Relaxed surfaces of Sn4NaSbTe18Ca12 (Cm)

Miller indices refer to the conventional cell with roughly a = 19.2 Å, b = 19.2 Å, c = 6.4 Å, beta = 90.1°. A slab's termination, or an adsorbate's site, needn't be the most stable one. Unless it was free, the lattice is the bulk crystal's, which may come from another functional.

A (010) slab (24 Ca, 2 Na, 2 Sb, 8 Sn and 36 Te atoms), relaxed in r2SCAN with the first 24 atoms held:
72
Lattice="6.3679 0 0 -0.0042 19.1568 0 0 0 31.1436" pbc="T T F"
Sb 3.011 0.007 14.019
Te 3.188 3.079 14.019
Sn 6.366 3.294 14.019
Te 0.029 6.357 14.019
Sn 3.151 6.484 14.019
Te 3.199 9.489 14.019
Sn 6.318 9.701 14.019
Te 6.356 12.738 14.019
Na 3.167 12.776 14.019
Sn 6.331 15.882 14.019
Te 3.237 16.076 14.019
Te 0.087 19.105 14.019
Te 3.179 19.141 17.125
Ca 0.004 -0.002 17.233
Te 0 3.186 17.216
Ca 3.185 3.211 17.24
Ca 0 6.373 17.221
Te 3.183 6.41 17.231
Ca 3.172 9.6 17.206
Te 6.356 9.568 17.238
Ca 6.364 12.766 17.188
Ca 3.187 15.905 17.21
Te 0.001 15.967 17.222
Te 3.18 12.749 17.272
Te 3.177 3.176 7.547
Te 6.362 6.381 7.532
Te 3.177 9.566 7.53
Te 6.361 12.77 7.532
Te 3.175 15.983 7.55
Te 6.35 19.153 7.563
Ca 6.361 3.198 7.724
Ca 3.178 6.39 7.724
Ca 6.361 9.587 7.728
Ca 6.359 15.942 7.733
Ca 3.165 19.149 7.75
Ca 3.177 12.765 7.75
Te 0 3.18 10.831
Ca 3.184 3.203 10.772
Ca 0.001 6.379 10.765
Te 3.184 6.383 10.835
Te -0.002 9.561 10.848
Ca 3.182 9.597 10.766
Ca -0.002 12.757 10.8
Te 3.181 12.758 10.821
Ca 3.187 15.903 10.78
Te 0.002 15.965 10.845
Ca -0.003 19.145 10.764
Te 3.178 19.145 10.915
Te 3.187 3.143 20.347
Te 0.032 6.372 20.442
Te 3.208 15.971 20.438
Te -0.003 19.122 20.422
Ca 3.189 0.025 20.49
Ca 0.004 3.157 20.525
Ca 3.221 6.256 20.501
Ca 0.035 9.546 20.46
Te 3.213 9.531 20.5
Te 0.008 12.738 20.456
Ca 3.191 12.781 20.455
Ca 0.027 15.937 20.473
Sb 2.935 9.615 23.371
Sn 6.218 0.23 23.457
Sn 6.227 6.36 23.454
Sn 0.08 12.973 23.46
Sn 3.108 16.131 23.464
Te 6.314 3.143 23.643
Na 3.123 3.231 23.596
Te 3.283 6.477 23.608
Te 0.087 9.488 23.596
Te 3.14 12.619 23.589
Te 0.092 15.927 23.589
Te 3.215 19.077 23.596

A (010) slab (24 Ca, 2 Na, 2 Sb, 8 Sn and 36 Te atoms), relaxed in r2SCAN:
72
Lattice="6.3679 0 0 -0.0042 19.1568 0 0 0 31.1416" pbc="T T F"
Te 3.177 3.193 7.285
Te 6.363 12.769 7.438
Te 3.177 15.992 7.445
Te 6.362 6.421 7.464
Te 6.356 19.151 7.471
Te 3.179 9.575 7.621
Ca 3.178 0.072 7.668
Ca 6.362 3.198 7.671
Ca 3.178 6.284 7.687
Ca 6.363 9.589 7.726
Ca 3.179 12.817 7.707
Ca 6.362 15.966 7.685
Sn 6.346 0.099 10.612
Na 3.174 3.178 10.649
Sn 3.18 16.056 10.649
Te 6.36 3.163 10.747
Sn 6.357 6.306 10.66
Sb 3.178 9.564 10.708
Sn -0.003 12.853 10.723
Te 3.182 6.495 10.774
Te 6.365 9.536 10.798
Te 3.182 12.654 10.788
Te 0.006 15.94 10.769
Te 3.188 19.062 10.759
Ca 6.365 3.176 13.943
Te 6.365 6.373 13.946
Te 3.18 9.56 13.876
Te 6.364 12.763 13.941
Ca 3.182 0.007 13.976
Te 3.181 3.168 13.969
Ca 3.181 6.33 13.997
Ca 6.364 9.563 14.017
Ca 3.18 12.783 14.032
Te 3.18 15.973 13.955
Ca 6.364 15.96 14
Te 6.362 19.144 13.97
Ca 3.182 3.204 17.11
Ca 6.366 6.382 17.141
Ca 3.179 15.908 17.145
Ca 6.362 19.142 17.124
Te 6.366 3.184 17.201
Te 3.182 6.394 17.186
Ca 3.18 9.585 17.165
Te 6.364 9.566 17.171
Te 3.179 12.746 17.173
Ca 6.363 12.754 17.199
Te 6.363 15.952 17.196
Te 3.178 19.138 17.266
Te 6.362 19.114 20.344
Te 3.185 3.076 20.353
Sn -0.001 3.275 20.419
Te 0.008 6.361 20.372
Te 3.191 9.484 20.382
Te 6.358 12.742 20.394
Te 3.179 16.074 20.367
Sb 3.176 19.142 20.433
Sn 3.182 6.477 20.492
Sn 6.344 9.677 20.53
Na 3.172 12.757 20.493
Sn 6.355 15.885 20.481
Ca 6.365 0.011 23.415
Ca 3.181 3.239 23.435
Ca 6.364 6.388 23.457
Ca 3.176 9.65 23.474
Ca 6.36 12.777 23.47
Ca 3.176 15.862 23.455
Te 3.177 19.153 23.521
Te 6.365 3.19 23.704
Te 3.179 6.414 23.697
Te 6.358 9.573 23.671
Te 6.36 15.999 23.678
Te 3.175 12.772 23.857

A (100) slab (24 Ca, 2 Na, 2 Sb, 8 Sn and 36 Te atoms), relaxed in r2SCAN with the first 24 atoms held:
72
Lattice="6.3679 0 0 0 19.2293 0 0 0 31.1676" pbc="T T F"
Te 3.239 0 13.885
Sn 3.151 9.615 13.899
Te 0.004 3.203 13.994
Ca 0 6.412 14.01
Te 3.183 6.402 13.973
Te 0.029 9.615 14.026
Ca 0 12.817 14.01
Te 3.183 12.827 13.973
Te 0.004 16.026 13.994
Sn 6.334 0 14.079
Ca 3.189 3.191 14.056
Ca 3.189 16.038 14.056
Sn 6.366 9.615 17.088
Na 3.17 0 17.185
Te 6.358 0 17.223
Ca 6.366 3.17 17.195
Te 3.182 3.253 17.212
Te 0 6.418 17.197
Ca 3.185 6.393 17.172
Te 0 12.811 17.197
Ca 3.185 12.836 17.172
Te 3.182 15.976 17.212
Ca 6.366 16.06 17.195
Te 3.188 9.615 17.304
Te 0.009 3.203 7.586
Te 3.19 6.341 7.586
Te 0.003 9.615 7.609
Na 3.187 9.615 7.603
Te 3.19 12.888 7.586
Te 0.009 16.027 7.586
Te 3.214 0 7.741
Sn 6.36 0 7.736
Ca 3.194 3.266 7.752
Ca 0.006 6.431 7.752
Ca 0.006 12.798 7.752
Ca 3.194 15.963 7.752
Sn 0.004 9.615 10.547
Te 0.023 0 10.711
Ca 3.189 6.442 10.744
Ca 3.189 12.787 10.744
Sb 3.192 0 10.772
Ca 0.008 3.228 10.764
Ca 0.008 16.002 10.764
Te 3.193 3.099 10.866
Te 0.005 6.402 10.853
Te 3.193 9.615 10.921
Te 0.005 12.828 10.853
Te 3.193 16.13 10.866
Te 0.003 3.217 20.357
Ca 3.188 3.179 20.385
Ca 6.367 6.394 20.418
Te 3.183 6.517 20.351
Sb 3.178 9.615 20.385
Te 3.183 12.712 20.351
Ca 6.367 12.835 20.418
Te 0.003 16.013 20.357
Ca 3.188 16.051 20.385
Sn 6.341 0 20.515
Te 0.003 9.615 20.503
Te 3.221 0 20.552
Ca 0.003 3.212 23.432
Ca 3.182 6.384 23.446
Ca 3.182 12.846 23.446
Ca 0.003 16.017 23.432
Sn 3.118 0 23.473
Te 3.199 9.615 23.477
Sn 6.341 9.615 23.476
Te 0.042 0 23.574
Te 3.184 3.248 23.588
Te 6.366 6.397 23.618
Te 6.366 12.832 23.618
Te 3.184 15.981 23.588

A (001) slab (24 Ca, 2 Na, 2 Sb, 8 Sn and 36 Te atoms), relaxed in r2SCAN with the first 36 atoms held:
72
Lattice="13.5716 0 0 -0.0513 13.5715 0 0 0 24.6758" pbc="T T F"
Sb 6.755 6.781 10.569
Te 9.029 0.05 10.741
Sn 2.184 2.193 10.711
Ca 6.777 2.238 10.743
Ca 11.299 2.234 10.732
Te 13.532 4.512 10.742
Te 4.588 4.605 10.747
Te 8.972 4.605 10.741
Ca 2.213 6.785 10.743
Ca 11.316 6.838 10.748
Te 0.016 9.029 10.741
Te 4.572 8.989 10.741
Ca 2.191 11.307 10.732
Ca 6.795 11.342 10.748
Na 11.264 11.306 10.728
Te 4.461 13.549 10.742
Te 0.064 0.064 10.759
Te 8.935 8.969 10.798
Ca 4.532 0.012 13.927
Te 6.778 2.274 13.927
Te 11.3 2.28 13.916
Ca -0.005 4.532 13.927
Sn 4.436 4.453 13.924
Ca 9.039 4.52 13.93
Te 2.248 6.786 13.927
Te 11.282 6.786 13.931
Ca 4.486 9.056 13.93
Sn 9.073 9.107 13.893
Ca 13.517 9.077 13.925
Te 2.238 11.308 13.916
Te 6.743 11.307 13.931
Te 11.291 11.334 13.917
Sn 13.435 13.486 13.878
Ca 9.026 13.551 13.925
Te 2.275 2.283 13.956
Te 6.798 6.824 14.016
Te 6.796 2.257 7.515
Te 11.3 2.278 7.537
Te 2.231 6.804 7.515
Te 11.282 6.777 7.533
Te 2.236 11.309 7.537
Te 6.735 11.308 7.533
Te 11.297 11.339 7.47
Te 2.282 2.29 7.627
Ca 4.552 -0.001 7.677
Sn 4.398 4.415 7.748
Ca 9.072 4.483 7.674
Ca -0.018 4.552 7.677
Te 6.806 6.831 7.723
Ca 4.449 9.088 7.674
Ca 13.53 9.058 7.685
Sn 13.414 13.465 7.75
Ca 9.007 13.564 7.685
Sn 9.11 9.145 7.798
Sn 2.154 2.162 16.946
Sb 6.755 6.781 16.862
Te 0.044 0.044 16.997
Ca 6.779 2.23 17.005
Ca 11.281 2.249 16.988
Te 4.591 4.608 17.014
Ca 2.205 6.787 17.005
Ca 11.321 6.842 17.002
Te 8.963 8.997 17.009
Ca 2.206 11.29 16.988
Ca 6.8 11.346 17.002
Na 11.257 11.3 17.045
Te 13.508 4.521 17.138
Te 8.98 4.599 17.136
Te 4.565 8.997 17.136
Te 4.47 13.525 17.138
Te 9.022 0.068 17.177
Te 0.034 9.022 17.177

A (130) slab (24 Ca, 2 Na, 2 Sb, 8 Sn and 36 Te atoms), relaxed in r2SCAN with the first 36 atoms held:
72
Lattice="6.3679 0 0 -0.0063 30.3011 0 0 0 30.2259" pbc="T T F"
Ca 3.172 5.042 12.586
Te 6.356 5.001 12.566
Te 0.087 15.067 12.592
Sb 3.007 15.123 12.574
Ca 3.168 25.231 12.552
Te 6.352 25.211 12.593
Ca 0 1.976 13.596
Te 3.183 2.009 13.574
Sn 6.331 12.01 13.615
Te 3.237 12.194 13.554
Ca -0.004 22.175 13.591
Te 3.179 22.214 13.589
Te 6.356 9.029 14.613
Na 3.167 9.065 14.6
Te -0.004 19.151 14.597
Ca 3.181 19.183 14.612
Te -0.006 29.257 14.612
Ca 3.179 29.273 14.581
Te 3.179 16.087 15.526
Te 3.199 5.948 15.644
Sn 6.318 6.149 15.576
Ca 0 16.134 15.624
Ca -0.002 26.229 15.607
Te 3.177 26.25 15.714
Te 0.029 2.978 16.637
Sn 3.151 3.098 16.597
Ca 3.187 13.045 16.634
Te 0.001 13.107 16.626
Te -0.001 23.209 16.629
Ca 3.185 23.154 16.66
Sn 6.366 0.073 17.609
Ca 6.364 10.062 17.609
Te 3.178 20.142 17.602
Te 3.18 10.072 17.694
Ca 6.362 20.184 17.676
Te 3.182 30.17 17.677
Te 3.184 9.947 7.53
Ca 0 9.789 7.824
Te 6.365 6.84 8.492
Ca 3.181 6.997 8.679
Te 3.176 3.897 9.492
Ca 6.36 3.95 9.668
Te 6.363 0.873 10.496
Ca 3.195 10.835 10.529
Ca 3.178 0.995 10.634
Te 0.009 11.103 10.586
Te 3.173 28.177 11.509
Ca 0 8.028 11.577
Te 3.183 7.98 11.612
Te 3.271 17.942 11.645
Ca 6.357 28.284 11.67
Sn 6.186 17.927 11.837
Sb 2.887 27.146 18.445
Te -0.001 6.981 18.59
Te 6.362 17.123 18.643
Te 0.079 27.258 18.595
Ca 3.184 7.178 18.673
Ca 3.183 17.212 18.79
Sn 6.247 23.901 19.59
Te 3.17 24.317 19.585
Te 3.191 14.123 19.695
Ca 0.012 14.072 19.759
Ca 3.187 10.929 20.634
Na 3.083 21.213 20.65
Te 6.274 21.202 20.629
Te 0.003 11.118 20.719
Ca -0.001 8.168 21.389
Sn 6.263 17.945 21.593
Te 3.183 7.994 21.698
Te 3.246 18.076 21.755
Sn 2.99 15.286 22.498
Te 0.058 15.225 22.659
